Relaxed structures from a DFT study of CH4 adsorbed on bare α-quartz SiO2(0001), closed by siloxane bridges

They can include metastable forms and reference structures, such as a clean host or a free molecule. Learned potentials proposed many of the starting structures, and made any amorphous part.

A slab (CH18O77Si35), relaxed in r2SCAN+rVV10 with the first 56 atoms held:
131
Lattice="12.8783 0 0 -6.4392 11.153 0 0 0 25" pbc="T T F"
O 4.898 0.035 5
H 0.004 0.703 5.009
O 0.299 1.628 5
H 8.283 2.296 5.009
O 8.578 3.221 5
H 3.683 3.89 5.009
O 3.978 4.815 5
H -0.916 5.483 5.009
O -0.621 6.408 5
H 7.363 7.076 5.009
O 7.658 8.001 5
H 2.764 8.669 5.009
O 3.058 9.595 5
H -1.836 10.263 5.009
H 6.634 0.006 5.192
H 2.035 1.599 5.192
H 10.314 3.192 5.192
H 5.714 4.786 5.192
H 1.115 6.379 5.192
H -3.485 7.972 5.192
H 4.794 9.565 5.192
O 7.541 0.274 5.441
O 2.942 1.867 5.441
O -1.658 3.46 5.441
O 6.621 5.053 5.441
O 2.022 6.647 5.441
O -2.578 8.24 5.441
O 5.701 9.833 5.441
Si 4.106 0.968 6.098
Si -0.493 2.562 6.098
Si 7.786 4.155 6.098
Si 3.187 5.748 6.098
Si -1.413 7.341 6.098
Si 6.866 8.935 6.098
Si 2.267 10.528 6.098
O 9.677 0.513 6.697
O 5.077 2.107 6.697
O 0.478 3.7 6.697
O 8.757 5.293 6.697
O 4.157 6.887 6.697
O -0.442 8.48 6.697
O -5.042 10.073 6.697
O -0.869 1.538 7.291
O 7.41 3.131 7.291
O 2.81 4.724 7.291
O -1.789 6.317 7.291
O 6.49 7.911 7.291
O 1.891 9.504 7.291
O -2.709 11.097 7.291
Si 10.744 0.739 7.89
Si 6.144 2.333 7.89
Si 1.545 3.926 7.89
Si -3.054 5.519 7.89
Si 5.224 7.113 7.89
Si 0.625 8.706 7.89
Si -3.974 10.299 7.89
O 6.542 0.88 8.456
O 1.944 2.473 8.457
O 10.228 4.067 8.454
O 5.623 5.66 8.456
O 1.025 7.254 8.457
O -3.575 8.846 8.457
O 4.705 10.44 8.457
O 10.153 1.575 9.133
O 5.554 3.168 9.134
O 0.955 4.761 9.134
O -3.644 6.353 9.134
O 4.634 7.948 9.134
O 0.03 9.54 9.132
O -4.564 11.134 9.134
Si 1.862 1.481 9.719
Si 10.142 3.076 9.716
Si 5.541 4.668 9.718
Si 0.942 6.261 9.719
Si -3.657 7.854 9.718
Si 4.622 9.448 9.719
Si 0.019 11.039 9.716
O 7.704 0.235 10.685
O 0.55 1.585 10.669
O 3.105 1.837 10.689
O 8.828 3.189 10.662
O -1.493 3.427 10.69
O 4.229 4.773 10.668
O 6.784 5.026 10.689
O -0.37 6.365 10.668
O 2.186 6.617 10.69
O 7.91 7.959 10.668
O -2.413 8.209 10.688
O 3.311 9.553 10.671
O 5.867 9.803 10.689
O -1.292 11.147 10.667
Si 7.833 0.317 12.299
Si 0.508 1.433 12.294
Si 3.232 1.912 12.305
Si 8.786 3.029 12.286
Si -1.368 3.503 12.305
Si 4.187 4.62 12.293
Si 6.911 5.098 12.304
Si -0.413 6.212 12.293
Si 2.312 6.692 12.305
Si 7.868 7.805 12.293
Si -2.286 8.285 12.304
Si 3.268 9.4 12.296
Si 5.994 9.877 12.304
Si -1.331 10.994 12.293
O 8.866 1.475 12.688
O 4.263 3.069 12.708
O -0.338 4.661 12.709
O 7.944 6.254 12.709
O 3.343 7.848 12.71
O -1.255 9.442 12.707
O -5.855 11.035 12.709
O 3.761 0.496 12.856
O 6.38 0.599 12.932
O -0.839 2.087 12.856
O 1.778 2.191 12.935
O 7.439 3.681 12.852
O 10.055 3.784 12.933
O 2.84 5.275 12.855
O 5.457 5.378 12.935
O -1.759 6.869 12.855
O 0.858 6.97 12.935
O 6.521 8.461 12.855
O -3.74 8.564 12.934
O 1.923 10.057 12.857
O 4.541 10.157 12.935
H 10.476 0.706 15.003
H 9.685 2.161 15.645
H 8.836 0.6 15.68
C 9.806 1.087 15.771
H 10.218 0.883 16.757

A slab (CH18O77Si35), relaxed in r2SCAN+rVV10 with the first 56 atoms held:
131
Lattice="12.8783 0 0 -6.4392 11.153 0 0 0 25" pbc="T T F"
O 4.898 0.035 5
H 0.004 0.703 5.009
O 0.299 1.628 5
H 8.283 2.296 5.009
O 8.578 3.221 5
H 3.683 3.89 5.009
O 3.978 4.815 5
H -0.916 5.483 5.009
O -0.621 6.408 5
H 7.363 7.076 5.009
O 7.658 8.001 5
H 2.764 8.669 5.009
O 3.058 9.595 5
H -1.836 10.263 5.009
H 6.634 0.006 5.192
H 2.035 1.599 5.192
H 10.314 3.192 5.192
H 5.714 4.786 5.192
H 1.115 6.379 5.192
H -3.485 7.972 5.192
H 4.794 9.565 5.192
O 7.541 0.274 5.441
O 2.942 1.867 5.441
O -1.658 3.46 5.441
O 6.621 5.053 5.441
O 2.022 6.647 5.441
O -2.578 8.24 5.441
O 5.701 9.833 5.441
Si 4.106 0.968 6.098
Si -0.493 2.562 6.098
Si 7.786 4.155 6.098
Si 3.187 5.748 6.098
Si -1.413 7.341 6.098
Si 6.866 8.935 6.098
Si 2.267 10.528 6.098
O 9.677 0.513 6.697
O 5.077 2.107 6.697
O 0.478 3.7 6.697
O 8.757 5.293 6.697
O 4.157 6.887 6.697
O -0.442 8.48 6.697
O -5.042 10.073 6.697
O -0.869 1.538 7.291
O 7.41 3.131 7.291
O 2.81 4.724 7.291
O -1.789 6.317 7.291
O 6.49 7.911 7.291
O 1.891 9.504 7.291
O -2.709 11.097 7.291
Si 10.744 0.739 7.89
Si 6.144 2.333 7.89
Si 1.545 3.926 7.89
Si -3.054 5.519 7.89
Si 5.224 7.113 7.89
Si 0.625 8.706 7.89
Si -3.974 10.299 7.89
O 6.543 0.879 8.454
O 1.945 2.473 8.455
O 10.228 4.066 8.453
O 5.624 5.66 8.455
O 1.026 7.253 8.455
O -3.574 8.846 8.455
O 4.706 10.44 8.455
O 10.153 1.574 9.134
O 5.554 3.168 9.134
O 0.955 4.761 9.134
O -3.644 6.353 9.134
O 4.634 7.947 9.134
O 0.031 9.539 9.133
O -4.564 11.134 9.134
Si 1.862 1.481 9.717
Si 10.143 3.075 9.715
Si 5.541 4.669 9.717
Si 0.943 6.262 9.717
Si -3.657 7.854 9.717
Si 4.623 9.448 9.717
Si 0.02 11.04 9.715
O 7.704 0.238 10.684
O 0.55 1.587 10.666
O 3.106 1.837 10.687
O 8.829 3.188 10.661
O -1.493 3.428 10.687
O 4.229 4.775 10.666
O 6.784 5.025 10.687
O -0.37 6.367 10.666
O 2.186 6.618 10.687
O 7.909 7.96 10.666
O -2.413 8.21 10.687
O 3.311 9.555 10.667
O 5.867 9.803 10.686
O -1.292 11.148 10.666
Si 7.833 0.317 12.298
Si 0.509 1.433 12.291
Si 3.233 1.912 12.302
Si 8.787 3.028 12.286
Si -1.367 3.505 12.302
Si 4.187 4.621 12.291
Si 6.912 5.098 12.302
Si -0.412 6.213 12.291
Si 2.313 6.692 12.302
Si 7.868 7.806 12.291
Si -2.286 8.285 12.302
Si 3.269 9.4 12.291
Si 5.994 9.877 12.301
Si -1.331 10.994 12.291
O 8.867 1.474 12.688
O 4.264 3.069 12.704
O -0.336 4.661 12.705
O 7.944 6.254 12.705
O 3.345 7.849 12.706
O -1.255 9.442 12.704
O -5.854 11.035 12.706
O 3.762 0.496 12.853
O 6.38 0.599 12.931
O -0.838 2.088 12.854
O 1.779 2.192 12.932
O 7.44 3.681 12.85
O 10.057 3.783 12.932
O 2.841 5.276 12.852
O 5.458 5.378 12.932
O -1.759 6.869 12.852
O 0.859 6.971 12.932
O 6.521 8.461 12.852
O -3.74 8.565 12.932
O 1.922 10.055 12.852
O 4.54 10.158 12.932
H 10.54 1.042 15.049
H 2.789 11.112 15.553
C 9.761 0.879 15.789
H 9.063 1.715 15.771
H 10.202 0.797 16.78

A slab (CH18O77Si35), relaxed in r2SCAN+rVV10 with the first 56 atoms held:
131
Lattice="12.8783 0 0 -6.4392 11.153 0 0 0 25" pbc="T T F"
O 4.898 0.035 5
H 0.004 0.703 5.009
O 0.299 1.628 5
H 8.283 2.296 5.009
O 8.578 3.221 5
H 3.683 3.89 5.009
O 3.978 4.815 5
H -0.916 5.483 5.009
O -0.621 6.408 5
H 7.363 7.076 5.009
O 7.658 8.001 5
H 2.764 8.669 5.009
O 3.058 9.595 5
H -1.836 10.263 5.009
H 6.634 0.006 5.192
H 2.035 1.599 5.192
H 10.314 3.192 5.192
H 5.714 4.786 5.192
H 1.115 6.379 5.192
H -3.485 7.972 5.192
H 4.794 9.565 5.192
O 7.541 0.274 5.441
O 2.942 1.867 5.441
O -1.658 3.46 5.441
O 6.621 5.053 5.441
O 2.022 6.647 5.441
O -2.578 8.24 5.441
O 5.701 9.833 5.441
Si 4.106 0.968 6.098
Si -0.493 2.562 6.098
Si 7.786 4.155 6.098
Si 3.187 5.748 6.098
Si -1.413 7.341 6.098
Si 6.866 8.935 6.098
Si 2.267 10.528 6.098
O 9.677 0.513 6.697
O 5.077 2.107 6.697
O 0.478 3.7 6.697
O 8.757 5.293 6.697
O 4.157 6.887 6.697
O -0.442 8.48 6.697
O -5.042 10.073 6.697
O -0.869 1.538 7.291
O 7.41 3.131 7.291
O 2.81 4.724 7.291
O -1.789 6.317 7.291
O 6.49 7.911 7.291
O 1.891 9.504 7.291
O -2.709 11.097 7.291
Si 10.744 0.739 7.89
Si 6.144 2.333 7.89
Si 1.545 3.926 7.89
Si -3.054 5.519 7.89
Si 5.224 7.113 7.89
Si 0.625 8.706 7.89
Si -3.974 10.299 7.89
O 6.544 0.881 8.459
O 1.944 2.473 8.456
O 10.223 4.067 8.458
O 5.629 5.661 8.454
O 1.023 7.253 8.457
O -3.572 8.848 8.458
O 4.704 10.44 8.457
O 10.154 1.574 9.134
O 5.553 3.169 9.133
O 0.956 4.761 9.134
O -3.644 6.355 9.134
O 4.634 7.947 9.134
O 0.035 9.541 9.134
O -4.571 11.132 9.131
Si 1.858 1.479 9.716
Si 10.141 3.074 9.72
Si 5.543 4.67 9.716
Si 0.942 6.261 9.719
Si -3.656 7.854 9.719
Si 4.622 9.447 9.719
Si 0.023 11.041 9.72
O 7.706 0.242 10.691
O 0.547 1.587 10.666
O 3.104 1.826 10.684
O 8.829 3.179 10.67
O -1.494 3.43 10.69
O 4.229 4.785 10.662
O 6.786 5.021 10.689
O -0.37 6.365 10.669
O 2.184 6.62 10.689
O 7.91 7.96 10.668
O -2.413 8.209 10.69
O 3.31 9.552 10.669
O 5.866 9.803 10.689
O -1.288 11.145 10.671
Si 7.833 0.317 12.306
Si 0.509 1.435 12.291
Si 3.234 1.91 12.299
Si 8.787 3.026 12.295
Si -1.367 3.505 12.305
Si 4.188 4.621 12.287
Si 6.911 5.097 12.304
Si -0.412 6.212 12.294
Si 2.312 6.691 12.304
Si 7.867 7.806 12.293
Si -2.287 8.284 12.305
Si 3.269 9.398 12.294
Si 5.993 9.879 12.304
Si -1.331 10.993 12.296
O 8.863 1.474 12.71
O 4.273 3.066 12.682
O -0.336 4.661 12.71
O 7.942 6.254 12.708
O 3.345 7.847 12.709
O -1.256 9.441 12.711
O -5.853 11.036 12.706
O 3.762 0.497 12.858
O 6.379 0.596 12.938
O -0.837 2.089 12.856
O 1.781 2.195 12.928
O 7.44 3.682 12.857
O 10.057 3.784 12.936
O 2.839 5.272 12.85
O 5.457 5.377 12.933
O -1.758 6.868 12.856
O 0.859 6.97 12.936
O 6.521 8.463 12.855
O -3.741 8.563 12.935
O 1.922 10.054 12.856
O 4.539 10.157 12.935
H 2.768 3.545 15.342
H 3.978 2.273 15.632
H 4.472 3.978 15.616
C 3.675 3.288 15.886
H 3.487 3.352 16.956

A slab (CH18O77Si35), relaxed in r2SCAN+rVV10 with the first 56 atoms held:
131
Lattice="12.8783 0 0 -6.4392 11.153 0 0 0 25" pbc="T T F"
O 4.898 0.035 5
H 0.004 0.703 5.009
O 0.299 1.628 5
H 8.283 2.296 5.009
O 8.578 3.221 5
H 3.683 3.89 5.009
O 3.978 4.815 5
H -0.916 5.483 5.009
O -0.621 6.408 5
H 7.363 7.076 5.009
O 7.658 8.001 5
H 2.764 8.669 5.009
O 3.058 9.595 5
H -1.836 10.263 5.009
H 6.634 0.006 5.192
H 2.035 1.599 5.192
H 10.314 3.192 5.192
H 5.714 4.786 5.192
H 1.115 6.379 5.192
H -3.485 7.972 5.192
H 4.794 9.565 5.192
O 7.541 0.274 5.441
O 2.942 1.867 5.441
O -1.658 3.46 5.441
O 6.621 5.053 5.441
O 2.022 6.647 5.441
O -2.578 8.24 5.441
O 5.701 9.833 5.441
Si 4.106 0.968 6.098
Si -0.493 2.562 6.098
Si 7.786 4.155 6.098
Si 3.187 5.748 6.098
Si -1.413 7.341 6.098
Si 6.866 8.935 6.098
Si 2.267 10.528 6.098
O 9.677 0.513 6.697
O 5.077 2.107 6.697
O 0.478 3.7 6.697
O 8.757 5.293 6.697
O 4.157 6.887 6.697
O -0.442 8.48 6.697
O -5.042 10.073 6.697
O -0.869 1.538 7.291
O 7.41 3.131 7.291
O 2.81 4.724 7.291
O -1.789 6.317 7.291
O 6.49 7.911 7.291
O 1.891 9.504 7.291
O -2.709 11.097 7.291
Si 10.744 0.739 7.89
Si 6.144 2.333 7.89
Si 1.545 3.926 7.89
Si -3.054 5.519 7.89
Si 5.224 7.113 7.89
Si 0.625 8.706 7.89
Si -3.974 10.299 7.89
O 6.545 0.881 8.458
O 1.944 2.473 8.457
O 10.224 4.067 8.459
O 5.622 5.66 8.455
O 1.024 7.254 8.458
O -3.569 8.847 8.454
O 4.704 10.439 8.456
O 10.155 1.574 9.134
O 5.548 3.166 9.131
O 0.955 4.761 9.134
O -3.645 6.355 9.133
O 4.635 7.947 9.135
O 0.035 9.542 9.134
O -4.564 11.133 9.134
Si 1.863 1.481 9.719
Si 10.142 3.074 9.72
Si 5.538 4.666 9.716
Si 0.942 6.261 9.72
Si -3.655 7.856 9.716
Si 4.622 9.448 9.719
Si 0.023 11.041 9.719
O 7.706 0.243 10.69
O 0.551 1.586 10.669
O 3.106 1.837 10.689
O 8.831 3.179 10.671
O -1.493 3.429 10.691
O 4.226 4.774 10.666
O 6.784 5.014 10.684
O -0.369 6.365 10.67
O 2.186 6.617 10.691
O 7.91 7.971 10.662
O -2.412 8.207 10.689
O 3.31 9.553 10.669
O 5.864 9.807 10.689
O -1.289 11.146 10.669
Si 7.832 0.318 12.306
Si 0.509 1.432 12.294
Si 3.234 1.913 12.304
Si 8.788 3.027 12.296
Si -1.366 3.504 12.306
Si 4.189 4.622 12.291
Si 6.915 5.098 12.298
Si -0.412 6.213 12.295
Si 2.313 6.692 12.306
Si 7.868 7.808 12.287
Si -2.287 8.284 12.304
Si 3.268 9.4 12.294
Si 5.993 9.878 12.304
Si -1.332 10.993 12.294
O 8.863 1.475 12.711
O 4.265 3.07 12.706
O -0.335 4.661 12.71
O 7.953 6.253 12.682
O 3.344 7.849 12.71
O -1.257 9.442 12.709
O -5.854 11.034 12.709
O 6.519 8.459 12.849
O 3.761 0.497 12.856
O 6.378 0.598 12.936
O -0.837 2.088 12.856
O 1.78 2.192 12.935
O 7.442 3.684 12.857
O 10.059 3.784 12.938
O 2.843 5.277 12.857
O 5.461 5.382 12.928
O -1.758 6.869 12.857
O 0.859 6.971 12.936
O -3.741 8.565 12.933
O 1.921 10.055 12.856
O 4.539 10.157 12.936
H 6.421 6.814 15.283
H 7.76 5.693 15.63
H 8.056 7.443 15.591
C 7.336 6.671 15.855
H 7.113 6.733 16.918
